Relaxed surfaces of PbIn6Ge10Ni10 (Amm2)

Miller indices refer to the conventional cell with roughly a = 3.5 Å, b = 51.6 Å, c = 5.2 Å. A slab's termination, or an adsorbate's site, needn't be the most stable one. Unless it was free, the lattice is the bulk crystal's, which may come from another functional.

A (010) slab (10 Ge, 6 In, 10 Ni and 1 Pb atoms), relaxed in PBEsol with the first 21 atoms held:
27
Lattice="3.4552 0 0 0 5.1967 0 0 0 38.3353" pbc="T T F"
In 1.728 4.02 11.875
Ge 0 1.031 13.183
Ni 1.728 2.478 13.931
Ni 1.728 5.127 14.459
Ge 0 3.571 15.083
Ge 1.728 1.554 16.142
Ni 0 5.192 16.738
Ni 0 2.591 17.419
Ge 1.728 4.165 18.001
Ge 0 0.939 19.035
Ni 1.728 2.518 19.631
Ni 1.728 5.116 20.305
Ge 0 3.538 20.901
Ge 1.728 1.567 21.935
Ni 0 5.189 22.518
Ni 0 2.594 23.199
Ge 1.728 4.153 23.795
Ge 0 0.973 24.853
Ni 1.728 2.529 25.477
Ni 1.728 5.076 26.006
Ge 0 3.629 26.753
Pb 0 1.233 7.518
In 1.728 3.883 8.787
In 0 1.3 10.474
In 1.728 1.429 28.005
In 0 3.698 29.698
In 1.728 1.077 30.967

A (010) slab (20 Ge, 12 In, 20 Ni and 2 Pb atoms), relaxed in PBEsol with the first 44 atoms held:
54
Lattice="3.4552 0 0 0 10.3934 0 0 0 39.9364" pbc="T T F"
In 1.728 4.02 11.875
In 1.728 9.216 11.875
Ge 0 1.031 13.183
Ge 0 6.227 13.183
Ni 1.728 2.478 13.931
Ni 1.728 7.675 13.931
Ni 1.728 5.127 14.459
Ni 1.728 10.324 14.459
Ge 0 3.571 15.083
Ge 0 8.768 15.083
Ge 1.728 1.554 16.142
Ge 1.728 6.751 16.142
Ni 0 5.192 16.738
Ni 0 10.389 16.738
Ni 0 2.591 17.419
Ni 0 7.788 17.419
Ge 1.728 4.165 18.001
Ge 1.728 9.362 18.001
Ge 0 0.939 19.035
Ge 0 6.136 19.035
Ni 1.728 2.518 19.631
Ni 1.728 7.715 19.631
Ni 1.728 5.116 20.305
Ni 1.728 10.313 20.305
Ge 0 3.538 20.901
Ge 0 8.734 20.901
Ge 1.728 1.567 21.935
Ge 1.728 6.763 21.935
Ni 0 5.189 22.518
Ni 0 10.386 22.518
Ni 0 2.594 23.199
Ni 0 7.79 23.199
Ge 1.728 4.153 23.795
Ge 1.728 9.349 23.795
Ge 0 0.973 24.853
Ge 0 6.17 24.853
Ni 1.728 2.529 25.477
Ni 1.728 7.726 25.477
Ni 1.728 5.076 26.006
Ni 1.728 10.273 26.006
Ge 0 3.629 26.753
Ge 0 8.826 26.753
In 1.728 1.421 28.062
In 1.728 6.618 28.062
Pb 0 6.213 7.494
In 1.728 8.864 8.848
In 1.728 3.742 8.895
In 0 1.086 10.135
In 0 6.394 10.459
In 0 3.798 29.477
In 0 8.882 29.802
In 1.728 1.147 31.04
In 1.728 6.269 31.087
Pb 0 3.619 32.442
